Relaxed structures: GaMn on amorphous ZrO2

The learned potential PET-MAD made the oxide and the electrode by melting and quenching. DFT then relaxed the atoms toward forces of 0.1 eV/Å.

A periodic stack of oxide and electrode (Ga39Mn39O84Zr42), relaxed in r2SCAN:
204
Lattice="10.5 0 0 0 10.5 0 0 0 26.676" pbc="T T T"
Zr 2.094 2.661 0.063
Zr 2.059 8.291 0.139
Zr 9.726 0.527 0.395
O 0.627 9.565 0.366
O 3.445 4.187 0.563
Zr 9.908 5.678 0.619
Zr 7.467 3.021 0.683
O 3.744 6.718 0.897
O 3.305 1.269 1.003
O 1.058 6.739 1.04
O 5.858 9.73 0.996
O 0.906 4.136 1.17
O 6.449 7.189 1.252
O 0.756 1.587 1.629
O 5.989 4.493 1.681
O 3.101 9.182 1.651
O 8.584 9.547 1.734
O 6.061 1.853 1.757
O 8.734 4.385 1.773
Zr 2.434 5.403 1.93
O 8.617 1.627 1.967
O 9.161 6.859 2.209
Zr 4.777 8.083 2.164
Zr 7.06 0.171 2.583
Zr 2.278 0.428 2.607
Zr 7.374 5.962 2.72
Zr 10.203 2.768 3.062
Zr 5.373 3.212 3.255
O 3.543 4.386 3.331
O 2.874 6.958 3.424
Zr 9.438 8.484 3.425
O 0.784 9.402 3.366
O 3.807 1.836 3.599
O 5.513 6.709 3.563
O 5.641 9.378 3.597
O 0.589 4.409 3.865
O 7.094 4.317 4.022
O 1.292 1.724 4.127
O 3.139 9.966 4.19
O 6.296 1.493 4.262
O 7.833 7.339 4.307
O 8.216 9.973 4.271
O 9.333 2.015 4.752
O 0.232 7.224 4.815
Zr 1.993 8.364 4.808
Zr 4.134 5.912 4.944
Zr 4.55 0.528 5.11
Zr 2.683 3.175 5.066
O 4.866 3.908 5.292
Zr 6.209 8.178 5.257
O 4.045 7.929 5.552
O 2.446 5.197 5.675
Zr 0.303 5.34 5.717
Zr 7.785 0.962 5.792
Zr 7.022 4.494 6.045
Zr 0.451 1.244 6.127
O 6.146 10.083 6.121
O 3.298 1.608 6.185
O 8.918 4.995 6.187
O 5.948 6.282 6.177
O 1.324 9.793 6.216
O 0.959 3.206 6.316
O 7.048 2.628 6.765
O 9.306 0.488 6.907
Ga 1.401 9.1 7.973
Ga 1.705 6.416 8.385
Ga 5.412 6.627 8.476
Ga 6.767 2.926 8.861
Ga 2.398 3.059 8.894
Ga 9.785 7.244 9.078
Ga 6.295 8.995 9.113
Ga 0.862 0.713 9.394
Ga 3.663 8.789 9.44
Ga 5.379 0.852 9.474
Ga 8.966 1.93 9.53
Mn 3.656 5.199 9.657
Ga 8.603 4.926 9.927
Mn 7.459 7.07 10.041
Mn 6.082 5.036 10.177
Mn 1.337 8.524 10.251
Ga 4.617 3.081 10.523
Ga 9.48 9.383 10.533
Ga 0.152 3.607 10.621
Mn 0.723 6.102 10.77
Mn 2.893 6.79 10.921
Mn 5.074 7.298 10.91
Ga 2.426 1.553 11.185
Mn 2.407 4.247 11.155
Mn 5.238 9.739 11.39
Ga 7.284 1.168 11.563
Mn 7.217 8.626 11.582
Mn 9.861 1.336 11.714
Mn 3.049 9.301 11.909
Ga 9.222 7.07 12.005
Mn 4.795 1.146 12.061
Mn 0.906 10.223 12.081
Mn 6.898 6.145 12.161
Ga 8.724 3.551 12.338
Mn 6.307 3.687 12.278
Mn 1.173 7.678 12.332
Ga 4.574 5.419 12.416
Mn 8.758 9.941 12.815
Mn 0.777 2.719 12.923
Mn 0.14 5.088 12.905
Mn 3.55 3.047 12.957
Mn 2.199 5.472 12.989
Mn 5.453 8.015 13.038
Mn 3.285 7.521 13.398
Mn 6.577 10.205 13.446
Mn 2.437 1.183 13.586
Mn 10.206 8.668 13.827
Mn 8.351 1.57 13.87
Mn 7.753 7.894 13.909
Mn 0.004 0.691 14.049
Ga 4.258 10.054 14.026
Ga 5.881 2.004 14.125
Mn 8.746 5.81 14.118
Mn 1.89 9.293 14.12
Mn 7.293 4.186 14.198
Mn 9.83 3.239 14.529
Mn 4.712 4.094 14.591
Ga 6.028 6.232 14.75
Ga 1.046 6.774 14.762
Ga 1.898 3.938 14.902
Mn 3.483 5.862 15.007
Mn 8.505 9.86 15.088
Ga 6.235 8.843 15.597
Mn 1.168 1.713 15.727
Ga 3.65 2.15 15.734
Mn 2.473 0.052 15.804
Ga 9.199 7.517 15.974
Ga 3.465 8.189 15.953
Ga 0.264 9.686 16.187
Ga 9.302 1.405 16.256
Ga 8.69 4.662 16.293
Ga 6.863 0.779 16.392
Ga 6.474 3.301 16.578
Ga 4.288 4.508 17.036
Ga 4.553 10.366 17.023
Ga 0.329 3.537 17.077
Ga 2.327 6.078 17.167
Ga 10.42 6.243 17.809
O 10.156 6.384 19.721
O 2.867 0.354 20.005
O 2.152 4.029 20.126
O 3.477 7.334 20.16
O 7.346 1.318 20.32
O 0.128 2.383 20.531
O 5.292 5.004 20.499
O 8.722 4.187 20.656
Zr 0.259 4.604 20.686
Zr 2.147 1.96 20.76
Zr 3.424 5.5 20.839
O 1.218 8.924 21.046
Zr 3.253 9.116 20.97
O 5.316 9.852 20.974
O 7.615 7.058 21.073
Zr 8.723 2.212 21.311
Zr 7.024 5.166 21.33
Zr 10.256 7.735 21.297
O 3.978 2.536 21.485
Zr 5.755 1.285 21.617
O 1.355 6.197 21.644
O 8.916 9.185 21.838
Zr 6.732 8.657 21.961
O 6.95 3.064 22.148
O 5.036 7.73 22.597
O 0.332 4.085 22.688
O 7.016 0.098 22.794
O 1.912 1.696 22.843
O 3.164 4.976 22.833
O 3.162 9.559 23
O 9.384 1.516 23.204
O 9.979 6.753 23.167
O 6.781 5.466 23.301
O 5.224 1.963 23.553
Zr 3.484 3.05 23.557
Zr 1.344 5.69 23.715
Zr 8.853 10.029 23.708
O 8.565 3.971 24.02
O 7.649 8.179 24.031
O 0.294 9.595 24.003
Zr 1.903 0.153 24.221
Zr 6.577 3.426 24.217
Zr 4.229 8.224 24.322
Zr 10.247 2.999 24.427
Zr 8.468 6.117 24.356
O 1.783 3.764 24.842
O 4.764 4.24 24.837
O 2.448 7.137 24.882
O 5.58 9.654 25.115
O 3.33 1.708 25.226
O 10.3 5.265 25.297
O 5.514 7.097 25.518
O 0.723 1.407 25.594
O 3.111 9.625 25.614
O 8.405 10.107 25.775
O 6.339 2.031 25.885
O 7.068 4.628 26.015
O 9.085 2.454 26.224
O 8.559 6.98 26.218
Zr 7.058 8.481 26.207
Zr 4.865 0.679 26.264
Zr 5.132 5.336 26.52

A periodic stack of oxide and electrode (Ga39Mn39O84Zr42), relaxed in r2SCAN:
204
Lattice="10.5 0 0 0 10.5 0 0 0 26.8756" pbc="T T T"
O 9.949 8.359 0.028
Zr 6.315 8.489 0.237
Zr 3.643 10.443 0.27
Zr 7.549 1.83 0.408
O 10.147 5.245 0.642
Zr 3.222 3.289 0.714
O 5.328 6.676 0.926
O 6.869 10.381 0.893
O 6.819 3.866 0.997
Zr 9.258 6.826 1.222
O 1.764 10.258 1.184
O 1.331 2.67 1.274
O 9.223 2.719 1.391
O 4.534 9.022 1.496
O 2.054 7.477 1.632
O 4.181 1.553 1.703
O 9.837 0.124 1.908
O 7.59 8.192 1.994
O 3.511 4.772 2.06
Zr 3.842 7.217 2.312
O 7.234 1.647 2.637
Zr 7.96 10.041 2.642
Zr 1.16 9.002 2.674
Zr 0.326 1.926 2.807
O 8.25 5.757 2.807
Zr 7.728 3.716 2.923
O 10.044 7.791 2.964
Zr 5.198 1.244 3.57
O 5.509 3.306 3.842
O 2.859 8.633 3.753
O 6.218 10.015 3.827
O 9.572 3.133 3.856
O 0.812 0.22 4.03
O 1.975 2.832 3.967
Zr 3.45 4.421 4.065
O 4.508 6.286 4.147
Zr 8.572 7.121 4.294
O 1.895 5.578 4.581
O 8.687 9.553 4.609
O 3.622 0.681 4.806
O 7.612 4.256 4.903
O 9.675 5.987 5.425
O 7.001 7.665 5.448
O 6.261 1.332 5.615
O 0.725 8.434 5.735
Zr 2.971 9.262 5.665
Zr 2.324 1.954 5.813
O 3.838 3.329 5.807
Zr 9.522 3.78 5.856
Zr 6.857 9.899 5.864
Zr 10.348 10.336 5.874
O 0.144 1.974 6.021
Zr 6.128 3.401 6.002
Zr 1.193 6.427 6.123
Zr 5.162 6.933 6.081
O 4.944 9.105 6.157
O 3.078 7.29 6.458
O 1.827 0.098 6.673
O 5.609 5.155 6.735
O 0.554 4.632 7.027
O 8.042 3.209 7.094
O 8.664 10.318 7.056
Ga 8.38 0.168 8.958
Ga 8.127 3.073 8.989
Ga 0.622 4.608 8.973
Ga 5.707 7.19 8.957
Ga 3.194 2.314 9.136
Ga 5.753 10.089 9.094
Ga 8.135 8.088 9.63
Ga 6.006 2.055 9.866
Ga 2.716 5.693 9.889
Ga 0.675 2.431 10.348
Ga 3.612 8.519 10.347
Ga 9.874 6.41 10.374
Ga 4.658 4.135 10.537
Ga 2.268 0.148 10.681
Mn 9.319 4.058 10.727
Ga 7.135 5.553 10.79
Mn 8.931 1.567 10.896
Ga 0.411 8.66 10.93
Mn 4.753 6.537 11.099
Mn 4.64 0.336 11.216
Mn 8.518 9.811 11.413
Ga 6.151 8.66 11.459
Mn 2.758 2.559 11.761
Mn 0.184 0.488 11.869
Mn 6.825 0.701 11.96
Ga 0.96 4.702 11.989
Mn 2.434 6.848 12.024
Mn 7.652 2.887 12.132
Mn 5.096 2.337 12.226
Mn 8.518 7.616 12.196
Mn 8.82 5.205 12.671
Mn 9.964 2.81 12.823
Mn 3.407 4.394 12.762
Mn 4.053 8.82 12.812
Mn 0.178 7.001 12.932
Mn 2.642 0.876 13.128
Ga 6.037 4.508 13.239
Mn 6.83 6.903 13.248
Ga 1.786 8.894 13.316
Mn 9.911 9.257 13.326
Mn 8.789 1.023 13.419
Ga 4.345 6.488 13.536
Ga 4.951 0.33 13.753
Ga 7.459 9.395 13.75
Mn 1.897 5.982 14.036
Mn 0.681 0.583 14.098
Mn 6.444 2.087 14.134
Ga 1.635 3.147 14.106
Mn 4.102 2.744 14.182
Mn 10.267 4.88 14.313
Mn 8.229 3.387 14.354
Mn 5.234 8.495 14.548
Mn 9.137 7.26 14.552
Mn 7.766 5.461 14.946
Mn 10.183 2.191 15.304
Mn 2.926 7.32 15.429
Ga 3.149 9.924 15.413
Mn 0.741 8.621 15.527
Mn 9.264 9.84 15.479
Ga 3.563 4.841 15.64
Mn 5.759 6.295 15.566
Mn 7.29 7.877 15.734
Mn 6.217 10.191 15.806
Mn 2.908 1.831 15.912
Ga 7.966 1.447 15.971
Ga 5.989 3.806 16.01
Mn 4.985 1.553 16.271
Ga 0.722 6.083 16.264
Ga 0.861 0.358 16.602
Ga 9.194 4.106 16.613
Ga 1.223 3.489 16.882
Ga 4.845 8.18 17.011
Ga 9.454 7.826 17.08
Ga 7.582 5.958 17.425
Ga 2.122 8.016 17.572
Ga 7.917 9.787 17.639
Ga 5.539 10.436 18.157
Ga 4.42 2.526 18.306
O 1.663 7.06 19.175
Zr 0.224 5.344 19.413
O 10.485 3.351 19.641
O 4.605 3.387 20.014
O 7.698 2.082 20.417
O 9.314 6.188 20.413
O 3.294 9.127 20.535
O 7.354 8.426 20.55
Zr 7.21 10.339 20.63
O 9.413 0.053 20.761
O 1.599 5.162 20.929
Zr 2.623 7.291 20.934
Zr 9.62 2.22 20.979
O 2.528 1.868 21.111
O 5.432 0.933 21.166
Zr 6.194 3.059 21.366
Zr 2.986 3.784 21.439
O 3.986 5.904 21.489
Zr 3.599 0.224 21.698
Zr 7.933 6.862 21.684
O 6.843 4.959 21.896
O 9.313 3.656 22.213
O 1.254 8.102 22.235
Zr 10.306 9.745 22.388
O 6.072 7.42 22.591
O 4.647 3.723 22.762
O 9.005 8.299 22.793
O 6.912 10.153 22.938
O 1.702 0.037 22.963
O 9.516 1.087 23.085
O 3.864 9.054 23.212
O 6.956 2.417 23.294
Zr 5.123 5.821 23.262
O 2.119 3.44 23.446
O 4.024 1.282 23.58
O 8.422 6.158 23.753
Zr 8.36 4.141 23.874
O 3.096 6.467 23.944
Zr 5.725 8.825 24.026
Zr 2.087 8.435 24.106
Zr 7.937 0.762 24.301
Zr 2.099 1.516 24.328
O 10.379 9.446 24.548
Zr 5.112 2.671 24.635
O 6.335 4.549 24.59
Zr 1.599 5.161 24.564
O 10.255 4.411 24.724
O 0.682 6.994 24.791
Zr 9.164 7.709 24.874
O 5.54 6.982 25.095
O 7.492 9.019 25.242
O 6.342 1.477 25.631
O 2.201 9.894 25.6
O 0.677 1.667 25.727
O 8.447 3.05 25.691
O 4.935 9.507 25.874
O 3.458 1.773 25.996
O 8.851 0.599 26.192
O 4.554 4.055 26.188
O 1.908 4.267 26.265
Zr 6.155 5.337 26.534
Zr 0.173 10.264 26.54
Zr 10.361 3.472 26.633
O 7.824 6.705 26.57

A periodic stack of oxide and electrode (Ga39Mn39O84Zr42), relaxed in r2SCAN:
204
Lattice="10.5 0 0 0 10.5 0 0 0 26.376" pbc="T T T"
O 4.514 0.023 0.016
Zr 8.017 9.68 0.032
O 8.849 4.545 0.09
Zr 6.377 6.574 0.093
O 3.78 3.485 0.176
Zr 1.437 5.874 0.168
Zr 3.524 8.804 0.205
Zr 7.683 2.793 0.29
O 0.357 1.305 0.498
Zr 1.892 2.636 0.772
O 4.62 7.06 0.791
O 5.805 2.021 0.863
O 8.275 0.982 0.953
O 6.513 4.633 1.127
O 2.201 7.488 1.315
O 6.481 9.315 1.323
O 7.895 6.974 1.42
O 10.418 6.442 1.523
O 1.625 4.458 1.648
O 9.249 9.351 1.812
O 3.318 1.564 1.948
Zr 4.862 3.776 1.894
Zr 5.24 0.431 2.167
Zr 8.821 5.23 2.152
Zr 9.81 0.956 2.325
O 8.628 3.026 2.332
O 3.909 9.304 2.307
Zr 0.472 8.138 2.548
O 0.931 2.273 2.884
O 3.72 5.15 2.932
Zr 7.508 8.472 2.941
O 0.937 10.144 2.884
Zr 3.906 7.239 2.961
O 5.979 7.12 3.179
O 5.411 2.508 3.321
O 6.779 10.446 3.465
Zr 2.369 0.912 3.697
O 10.112 4.627 3.704
Zr 1.638 4.263 3.788
O 7.539 4.997 3.9
O 1.94 7.557 3.882
O 9.423 7.705 3.863
O 9.163 1.078 4.293
O 2.891 2.809 4.477
Zr 8.569 3.215 4.484
O 4.178 0.434 4.587
O 4.277 7.186 5.007
O 7.253 8.493 5.002
Zr 6.29 6.261 5.101
Zr 4.85 2.805 5.31
Zr 7.215 0.109 5.445
O 6.951 2.184 5.491
O 1.967 5.201 5.486
O 1.675 0.45 5.663
O 5.307 4.635 5.671
Zr 2.32 7.074 5.836
O 9.96 2.903 5.88
Zr 9.098 7.853 5.929
Zr 10.39 1.025 6.247
O 7.868 6.389 6.359
O 0.487 7.665 6.361
O 8.987 9.997 6.418
Zr 3.855 10.428 6.578
O 5.779 10.166 6.694
O 4.03 1.921 7.013
O 3.101 8.592 7.17
Ga 2.796 7.955 8.92
Ga 3.839 1.944 9.043
Ga 0.327 2.02 8.966
Ga 4.343 5.514 9.039
Ga 10.412 4.786 9.125
Ga 9.564 7.038 9.732
Ga 4.994 10.301 9.85
Ga 2.004 10.44 9.841
Ga 5.65 3.362 10.018
Ga 5.351 7.659 10.16
Ga 2.447 4.225 10.416
Mn 1.073 8.267 10.616
Mn 10.256 0.566 10.906
Ga 8.435 4.944 10.948
Mn 3.057 6.543 10.968
Ga 7.696 10.175 11.014
Mn 0.143 3.304 11.072
Mn 2.064 1.967 11.18
Mn 7.506 7.465 11.234
Mn 3.39 8.868 11.274
Ga 8.412 2.159 11.504
Mn 5.346 5.42 11.491
Mn 9.656 8.775 11.465
Mn 0.706 5.626 11.596
Mn 3.716 0.563 11.899
Mn 6.019 1.389 11.88
Mn 5.623 9.399 12.231
Ga 4.158 3.064 12.333
Mn 6.618 3.731 12.267
Mn 1.213 10.14 12.337
Mn 9.741 6.771 12.493
Mn 4.907 7.253 12.675
Mn 0.13 1.841 12.798
Mn 3.157 5.421 12.815
Mn 7.254 6.1 12.822
Ga 1.796 7.625 12.834
Mn 1.808 3.72 12.97
Mn 9.324 0.046 13.072
Ga 9.805 4.288 13.304
Ga 7.858 8.465 13.431
Mn 2.331 1.386 13.483
Mn 7.06 0.468 13.619
Ga 3.45 9.369 13.7
Mn 10.271 8.607 13.9
Mn 4.712 0.986 14.016
Mn 5.203 5.033 13.983
Mn 6.004 2.619 14.158
Mn 8.839 2.07 14.345
Ga 1.187 5.739 14.459
Mn 5.752 8.918 14.505
Ga 7.696 4.358 14.645
Mn 3.673 7.09 14.578
Mn 9.041 6.537 14.687
Mn 0.475 0.154 14.764
Mn 6.312 6.741 14.848
Ga 3.507 3.298 14.889
Ga 0.819 2.744 15.055
Mn 8.659 10.13 15.249
Ga 1.646 8.312 15.589
Ga 2.759 0.48 15.736
Mn 7.123 1.79 15.962
Mn 6.056 10.425 16.028
Mn 9.534 1.706 16.311
Ga 4.012 5.612 16.423
Mn 9.804 8.74 16.36
Ga 4.36 8.424 16.513
Ga 5.9 4.017 16.62
Ga 7.303 8.312 16.588
Ga 4.597 1.81 16.771
Ga 0.03 6.135 16.781
Ga 7.912 5.912 16.902
Ga 0.706 0.128 17.408
Ga 8.148 0.122 17.586
Ga 8.369 3.457 17.579
Ga 0.622 2.796 17.738
Ga 2.075 4.742 17.704
Ga 3.458 10.208 18.141
Ga 0.325 8.154 18.398
Zr 6.014 1.731 19.187
O 7.706 0.498 19.388
O 7.485 3.21 19.405
O 2.547 5.225 19.68
O 5.079 6.896 19.694
O 0.896 7.715 20.124
O 4.733 3.082 20.191
Zr 4.457 5.134 20.334
O 0.048 0.127 20.527
O 7.295 8.584 20.453
Zr 5.155 8.722 20.475
O 5.217 0.397 20.581
O 10.439 3.632 20.586
Zr 0.745 5.602 20.579
O 9.111 5.791 20.718
Zr 8.582 10.22 21.039
Zr 8.385 3.803 21.071
O 2.485 0.588 21.378
O 6.627 5.226 21.465
O 3.34 8.445 21.472
Zr 1.399 9.348 21.48
Zr 0.709 1.92 21.664
Zr 7.775 7.003 21.673
O 8.93 1.79 21.794
Zr 4.15 1.752 21.889
O 2.466 3.022 21.881
O 9.487 8.534 22.011
O 6.271 2.518 22.221
O 4.142 5.439 22.347
O 1.489 5.702 22.371
O 5.758 8.009 22.42
O 7.398 10.314 22.696
O 0.586 0.387 23.107
O 8.125 3.944 23.176
Zr 3.329 7.22 23.205
O 1.467 8.216 23.232
O 0.381 3.334 23.28
Zr 5.897 4.369 23.324
O 8.635 6.512 23.443
Zr 7.652 1.728 23.542
O 4.704 0.62 23.589
O 4.138 3.215 23.73
Zr 2.265 4.169 23.655
Zr 10.051 7.876 23.911
Zr 5.898 9.435 23.951
Zr 9.617 4.399 24.559
O 4.184 8.389 24.605
O 6.06 5.676 24.738
O 2.732 5.975 24.767
O 6.404 2.924 24.895
O 8.988 2.369 25.037
Zr 0.842 0.38 25.106
O 6.97 0.393 25.1
O 0.029 6.302 25.117
O 9.637 9.433 25.122
O 2.452 1.636 25.285
O 6.974 8.245 25.278
Zr 4.605 1.843 25.417
O 1.139 4.009 25.551
O 1.774 9.349 25.828

A periodic stack of oxide and electrode (Ga39Mn39O84Zr42), relaxed in r2SCAN:
204
Lattice="10.5 0 0 0 10.5 0 0 0 26.6145" pbc="T T T"
O 4.742 2.219 0.036
Zr 3.806 7.132 0.344
O 2.83 0.045 0.362
Zr 10.129 3.825 0.432
Zr 9.014 8.889 0.447
Zr 7.145 5.504 0.458
O 1.395 2.518 0.599
O 5.129 8.75 0.551
O 8.744 2.179 0.714
Zr 6.65 2.192 1.111
O 2.185 8.066 1.081
O 5.29 5.984 1.172
O 0.237 10.315 1.201
O 0.975 4.977 1.315
O 7.544 7.542 1.284
O 3.374 3.815 1.635
O 8.789 5.095 1.75
O 10.062 7.648 1.655
O 5.618 0.57 1.835
O 8.16 9.927 1.942
O 6.558 4.049 2.18
Zr 6.176 9.116 2.325
Zr 2.226 9.856 2.331
Zr 1.23 6.631 2.378
O 3.195 1.214 2.639
Zr 9.546 0.882 2.656
Zr 1.88 2.786 2.651
O 10.173 2.942 2.721
O 3.317 6.468 2.687
Zr 4.629 4.801 2.831
O 7.662 1.89 3.139
Zr 8.613 7.041 3.147
O 4.131 9.238 3.216
O 0.995 0.797 3.413
Zr 8.371 3.807 3.385
O 6.616 7.704 3.692
O 1.653 8.402 3.81
O 4.631 3.014 3.893
O 10.441 6.25 3.884
O 2.037 4.193 4.045
Zr 4.534 0.867 4.154
O 6.42 10.254 4.271
O 7.903 5.51 4.373
Zr 3.591 7.452 4.615
O 9.399 0.567 4.68
O 4.642 5.557 4.732
O 8.978 8.214 4.74
O 2.951 0.53 5.277
Zr 7.537 1.203 5.352
O 8.254 3.181 5.4
Zr 0.96 0.617 5.55
Zr 6.849 8.502 5.627
O 2.103 6.601 5.718
Zr 0.232 7.488 5.672
O 5.62 1.809 5.779
O 4.904 8.251 5.849
Zr 4.815 3.761 5.886
Zr 1.456 4.362 5.942
O 0.732 2.507 6.046
Zr 8.046 5.065 6.45
O 10.229 5.466 6.465
O 0.615 9.324 6.489
O 7.442 10.163 6.703
O 3.14 3.911 6.84
O 7.664 7.1 6.884
O 6.255 4.513 6.953
Mn 9.902 5.724 8.416
Mn 8.797 7.377 8.361
Mn 0.416 9.36 8.443
Ga 7.267 10.281 8.656
Ga 2.411 0.2 9.078
Ga 7.968 4.463 9.4
Ga 6.943 2.125 9.474
Ga 10.101 0.934 9.571
Ga 1.844 5.171 9.604
Mn 9.184 9.112 9.655
Ga 5.057 9.24 9.763
Ga 0.359 7.308 9.95
Ga 2.888 7.899 9.883
Ga 4.917 4.086 9.955
Ga 4.372 1.428 10.288
Ga 6.077 6.34 10.353
Ga 0.993 2.87 10.64
Mn 8.494 6.68 10.584
Mn 10.056 4.794 10.65
Mn 7.212 8.56 10.717
Mn 0.976 9.577 10.887
Mn 8.897 2.666 11.093
Mn 3.595 5.879 11.194
Ga 8.008 0.305 11.45
Mn 2.091 0.931 11.557
Mn 6.34 2.158 11.971
Mn 5.597 10.367 11.974
Mn 5.275 7.946 12.085
Ga 9.394 8.603 12.095
Ga 3.17 9.356 12.114
Mn 10.254 1.17 12.204
Mn 1.648 4.946 12.238
Mn 1.406 7.616 12.156
Ga 3.788 3.673 12.329
Ga 7.828 4.521 12.284
Mn 10.175 6.214 12.261
Mn 4.041 1.232 12.832
Mn 5.487 5.588 12.75
Mn 7.46 6.957 12.782
Mn 10.18 3.596 12.917
Mn 1.717 2.479 13.066
Mn 3.452 6.957 13.16
Mn 7.103 9.168 13.235
Mn 8.17 2.073 13.313
Mn 0.725 9.908 13.259
Mn 5.838 3.453 13.759
Mn 4.678 9.467 13.948
Mn 8.9 10.292 13.971
Mn 2.364 0.533 14.226
Mn 1.382 6.421 14.22
Ga 6.116 0.952 14.288
Mn 5.643 7.366 14.337
Mn 10.42 7.968 14.266
Mn 10.43 1.753 14.443
Ga 9.431 5.636 14.451
Mn 6.942 5.324 14.589
Mn 3.971 2.719 14.721
Ga 2.434 8.571 14.729
Mn 8.295 3.527 14.817
Ga 1.64 4.123 14.792
Ga 4.135 5.306 14.852
Ga 8.072 7.89 15.193
Mn 1.814 1.89 15.836
Ga 0.427 10.166 15.796
Ga 8.252 1.236 15.921
Ga 3.967 0.599 16.174
Ga 5.676 9.046 16.19
Ga 6.154 3.281 16.317
Ga 10.063 3.118 16.543
Ga 0.401 6.793 16.639
Ga 6.045 6.397 16.711
Ga 8.397 5.337 16.93
Ga 3.58 3.599 16.977
Ga 7.926 9.603 17.415
Ga 1.355 4.643 17.597
Ga 6.081 0.832 17.776
Ga 10.302 8.847 17.901
Ga 0.896 1.119 17.995
O 1.105 4.213 19.553
O 0.399 8.963 19.724
O 4.735 9.034 19.945
O 3.627 2.335 19.961
O 8.273 4.811 19.984
O 2.502 6.739 20.131
Zr 3.079 4.174 20.227
O 4.761 5.298 20.273
Zr 4.146 0.46 20.396
O 6.465 7.216 20.538
O 9.044 2.199 20.7
Zr 9.938 4.088 20.68
Zr 10.285 0.317 20.76
O 8.304 10.281 20.785
Zr 4.293 7.226 20.941
Zr 6.75 5.279 21.116
Zr 0.964 7.597 21.147
Zr 6.687 9.131 21.06
O 5.839 0.593 21.456
O 10.334 6.061 21.588
O 0.918 1.643 21.812
O 6.289 3.446 21.842
O 2.963 10.23 21.763
Zr 7.493 1.77 21.914
O 2.605 4.167 22.186
O 0.108 9.268 22.182
O 5.083 8.535 22.457
O 2.595 7.424 22.587
O 9.99 3.735 22.695
O 5.094 5.965 22.847
O 7.583 8.44 22.805
O 7.781 5.438 22.976
O 8.593 0.592 23.288
Zr 1.291 2.919 23.282
Zr 3.23 9.238 23.492
Zr 9.278 9.115 23.741
O 7.398 2.658 23.843
Zr 9.767 5.526 23.81
Zr 3.2 5.711 23.917
Zr 6.276 4.366 24.075
O 1.264 4.881 24.246
O 10.169 7.407 24.213
Zr 6.118 7.96 24.24
O 4.306 4.019 24.458
O 1.708 9.909 24.542
O 4.915 9.871 24.584
O 2.396 2.063 24.831
O 3.937 7.529 24.851
Zr 8.441 1.546 25.124
O 10.336 2.383 25.168
O 6.401 6.174 25.245
O 7.788 8.577 25.351
O 9.684 10.26 25.517
O 9.147 5.02 25.713
Zr 1.116 0.68 25.949
O 3.063 5.483 26.044
O 6.792 3.734 26.14
O 6.863 0.795 26.153
Zr 3.219 3.404 26.216
Zr 4.783 0.178 26.411
